Relaxed surfaces of ZrSi2O6 (C2/c)

Miller indices refer to the conventional cell with roughly a = 10.0 Å, b = 9.3 Å, c = 5.4 Å, beta = 109.2°. A slab's termination, or an adsorbate's site, needn't be the most stable one. Unless it was free, the lattice is the bulk crystal's, which may come from another functional.

A (110) slab (24 O, 8 Si and 4 Zr atoms), relaxed in r2SCAN+rVV10:
36
Lattice="5.3543 0 0 1.6312 6.536 0 0 0 27.3135" pbc="T T F"
O 3.074 0.891 7.343
O 3.436 3.744 7.545
Zr 3.895 5.686 8.036
Si 3.195 2.272 8.234
O 2.245 6.53 8.576
O 1.785 2.326 9.081
O 4.471 2.091 9.245
Si 0.53 1.36 9.488
O 4.763 5.64 9.755
O 0.677 0.919 11.043
Si 4.717 4.977 11.227
O 3.345 4.123 11.328
O 6.034 4.065 11.389
Si 2.041 4 12.273
O 4.66 6.111 12.42
Zr 1.342 0.762 12.868
O 2.073 2.597 13.055
O 1.991 5.321 13.261
O 4.995 1.215 14.052
O 4.912 3.939 14.258
Zr 5.644 5.774 14.446
O 2.326 0.425 14.894
Si 4.945 2.536 15.041
O 0.952 2.471 15.924
O 3.64 2.413 15.986
Si 2.269 1.559 16.087
O 6.308 5.617 16.27
O 2.222 0.896 17.558
Si 6.456 5.176 17.826
O 2.515 4.445 18.068
O 5.201 4.21 18.232
O 4.74 0.006 18.738
Si 3.791 4.264 19.079
Zr 3.09 0.85 19.278
O 3.549 2.792 19.768
O 3.911 5.645 19.97

A (11-1) slab (36 O, 12 Si and 6 Zr atoms), relaxed in r2SCAN+rVV10:
54
Lattice="6.7365 0 0 -0.8167 7.4776 0 0 0 28.2266" pbc="T T F"
O 1.047 2.465 7.63
O 2.478 5.938 8.227
Si 0.453 1.479 8.746
O 3.597 3.414 8.726
Zr 1.766 4.07 8.665
O -0.116 7.376 8.821
O 5.6 1.716 8.973
O 6.19 4.259 9.143
Si 4.996 3.141 9.437
Si 2.698 6.43 9.772
O 1.221 2.168 10.122
Zr -0.572 6.026 10.229
O 3.161 0.446 10.331
O 4.212 6.15 10.275
O 1.59 5.344 10.391
O 4.686 3.153 11.031
Si 1.98 1.159 11.184
O 0.13 7.455 11.658
O -0.513 4.938 12.127
O 2.45 1.953 12.504
Si 5.23 3.674 12.452
O 5.974 2.474 13.212
O 4.064 4.261 13.414
O 2.219 6.139 13.479
Zr 0.261 6.28 13.539
O 4.809 6.77 13.818
Si 2.297 1.82 14.13
Si 3.623 5.657 14.097
O 1.111 0.708 14.409
Zr 5.659 1.198 14.687
O 3.701 1.338 14.747
O 1.856 3.217 14.812
O -0.054 5.004 15.015
O 3.469 5.525 15.722
Si 0.69 3.804 15.774
O 6.433 2.54 16.099
O 5.79 0.023 16.568
Si 3.94 6.319 17.043
O 1.233 4.324 17.195
O 4.33 2.134 17.836
O 2.759 7.032 17.895
O 1.708 1.328 17.952
Zr 6.492 1.452 17.997
O 4.698 5.309 18.105
Si 3.221 1.048 18.455
Si 0.924 4.337 18.789
O -0.27 3.218 19.084
O 0.32 5.762 19.254
O 6.036 0.101 19.406
O 2.323 4.064 19.5
Si 5.467 5.999 19.48
Zr 4.154 3.407 19.561
O 3.442 1.54 20
O 4.873 5.013 20.596

A (100) slab (36 O, 12 Si and 6 Zr atoms), relaxed in r2SCAN+rVV10:
54
Lattice="5.3543 0 0 0 9.1813 0 0 0 30.9609" pbc="T T F"
O 4.701 4.428 7.427
O 2.024 4.754 7.427
Si 3.326 4.214 8.256
Si 0.649 4.967 8.256
O 3.043 2.818 9.027
O 0.366 6.363 9.027
O 0.719 4.054 9.654
O 3.396 5.127 9.654
Zr 2.416 3.575 10.82
Zr 5.093 5.606 10.82
O 4.407 0.011 12.11
O 3.041 2.237 12.129
O 0.678 4.062 12.052
O 3.355 5.119 12.052
O 0.363 6.945 12.129
O 1.73 9.17 12.11
Si 3.067 0.722 12.661
Si 0.39 8.459 12.661
Si 0.641 3.88 13.686
Si 3.318 5.302 13.686
O 0.623 2.336 14.15
O 3.3 6.845 14.15
O 2.005 4.55 14.239
O 4.682 4.631 14.239
O 3.027 0.583 14.309
O 0.35 8.598 14.309
Zr 1.339 1.07 15.48
Zr 4.016 8.111 15.48
O 5.005 0.583 16.652
O 0.672 4.55 16.721
O 3.349 4.631 16.721
O 2.328 8.598 16.652
O 2.055 2.336 16.811
O 4.732 6.845 16.811
Si 2.036 3.88 17.275
Si 4.714 5.302 17.275
Si 4.964 0.722 18.3
Si 2.287 8.459 18.3
O 4.991 2.237 18.832
O 2.314 6.945 18.832
O 3.624 0.011 18.851
O 2 4.062 18.909
O 4.677 5.119 18.909
O 0.947 9.17 18.851
Zr 0.262 3.575 20.141
Zr 2.939 5.606 20.141
O 1.959 4.054 21.307
O 4.636 5.127 21.307
O 4.988 2.818 21.934
O 2.311 6.363 21.934
Si 4.706 4.214 22.705
Si 2.029 4.967 22.705
O 3.331 4.428 23.533
O 0.654 4.754 23.533

A (110) slab (36 O, 12 Si and 6 Zr atoms), relaxed in r2SCAN+rVV10 with the first 24 atoms held:
54
Lattice="5.3543 0 0 1.6312 6.536 0 0 0 33.8489" pbc="T T F"
Zr 1.339 0.756 12.891
O 2.03 2.602 12.947
O 2.002 5.305 13.278
O 4.983 1.231 14.035
O 4.956 3.934 14.367
Zr 5.647 5.78 14.423
O 2.306 0.395 14.883
Si 4.937 2.498 15.094
O 0.926 2.368 15.995
O 3.603 2.37 15.993
Si 2.26 1.471 16.135
O 6.338 5.861 16.268
O 2.279 0.763 17.581
Si 6.357 5.153 17.714
O 2.337 4.256 17.853
O 5.014 4.253 17.856
Si 3.68 4.125 18.754
O 6.311 6.228 18.966
Zr 2.97 0.843 19.426
O 3.661 2.689 19.482
O 3.634 5.392 19.813
O 1.26 1.319 20.571
O 1.233 4.022 20.902
Zr 1.924 5.868 20.958
O 3.054 0.909 7.345
O 3.414 3.748 7.58
Zr 3.871 5.702 8.026
Si 3.179 2.272 8.263
O 2.218 6.529 8.568
O 1.775 2.305 9.124
O 4.46 2.086 9.267
Si 0.512 1.34 9.513
O 4.748 5.709 9.742
O 0.65 0.861 11.058
Si 4.715 5.025 11.2
O 6.037 4.124 11.341
O 3.349 4.164 11.3
Si 2.035 4.029 12.226
O 4.67 6.119 12.428
O 3.947 0.504 21.421
Si 1.227 2.595 21.622
O 2.58 2.499 22.508
O 5.268 2.459 22.549
Si 3.902 1.598 22.649
O 2.613 5.762 22.791
O 3.869 0.914 24.107
Si 2.751 5.284 24.336
O 4.157 4.538 24.582
O 1.487 4.318 24.725
O 1.044 0.094 25.281
Si 5.438 4.352 25.586
Zr 4.746 0.921 25.823
O 5.203 2.876 26.268
O 5.563 5.714 26.504

A (11-1) slab (60 O, 20 Si and 10 Zr atoms), relaxed in r2SCAN+rVV10 with the first 36 atoms held:
90
Lattice="6.7365 0 0 -0.8167 7.4776 0 0 0 37.3074" pbc="T T F"
Si 2.323 1.747 14.297
O 1.105 0.651 14.505
Zr 5.679 1.212 14.716
O 3.721 1.271 14.939
O 1.876 3.146 14.965
O -0.005 4.97 14.976
O 3.398 5.591 15.534
Si 0.678 3.798 15.844
O 6.382 2.555 16.186
O 4.978 7.447 16.581
Si 3.945 6.204 16.923
O 1.225 4.411 17.233
O 1.719 1.253 17.828
O 4.628 5.032 17.791
O 2.748 6.856 17.802
Zr 6.497 1.313 18.051
O 4.335 1.874 18.262
Si 3.117 0.777 18.47
Si 1.026 4.272 18.838
O -0.192 3.175 19.045
Zr 4.382 3.736 19.257
O 6.252 0.016 19.516
O 2.424 3.796 19.479
O 0.579 5.671 19.505
O 2.919 0.638 20.074
Si -0.619 6.323 20.385
O 5.085 5.08 20.727
O 4.498 2.494 21.121
Si 3.466 1.25 21.463
O -0.072 6.935 21.774
O 4.148 0.079 22.332
O 2.268 1.902 22.343
O 0.423 3.777 22.369
Zr 5.201 3.837 22.591
O 3.039 4.398 22.803
Si 1.821 3.302 23.01
O 1.152 2.478 7.686
O 2.554 5.964 8.284
O 3.694 3.422 8.698
Zr 1.863 4.085 8.71
Si 0.562 1.491 8.801
O -0.009 7.388 8.848
O 5.702 1.711 8.995
O 6.267 4.262 9.164
Si 5.078 3.135 9.431
Si 2.764 6.444 9.836
O 1.322 2.179 10.19
Zr -0.503 6.036 10.234
O 4.282 6.149 10.318
O 3.233 0.447 10.43
O 1.656 5.346 10.435
O 4.728 3.115 11.016
Si 2.046 1.16 11.281
O 0.143 7.474 11.678
O -0.48 4.919 12.117
Si 5.224 3.686 12.43
O 2.495 1.888 12.655
O 5.921 2.508 13.269
O 4.013 4.323 13.29
O 2.214 6.25 13.308
Zr 0.259 6.273 13.528
O 4.822 6.828 13.729
Si 3.599 5.742 13.937
Si -0.273 6.785 23.37
O 5.241 5.698 23.578
Zr 3.068 6.253 23.78
O 0.13 0.725 24.017
O 4.959 2.541 24.038
O 1.113 6.276 24
O 1.648 3.161 24.652
Si 5.656 1.362 24.877
O 4.624 0.129 25.19
O 3.184 5.053 25.629
Si 2.098 3.888 26.027
O 6.152 1.934 26.291
O 0.911 4.602 26.877
O 1.671 7.181 26.873
O 5.782 6.377 26.989
O 2.821 2.87 27.117
Zr 3.83 6.491 27.073
Si 0.563 6.082 27.472
Si 5.802 1.914 27.876
O 4.612 0.786 28.144
O 5.178 3.337 28.312
Si 3.582 3.558 28.506
O 3.336 5.138 28.46
Zr 2.281 0.964 28.597
O 0.449 1.627 28.61
O 0.772 6.562 29.023
O 2.992 2.571 29.622
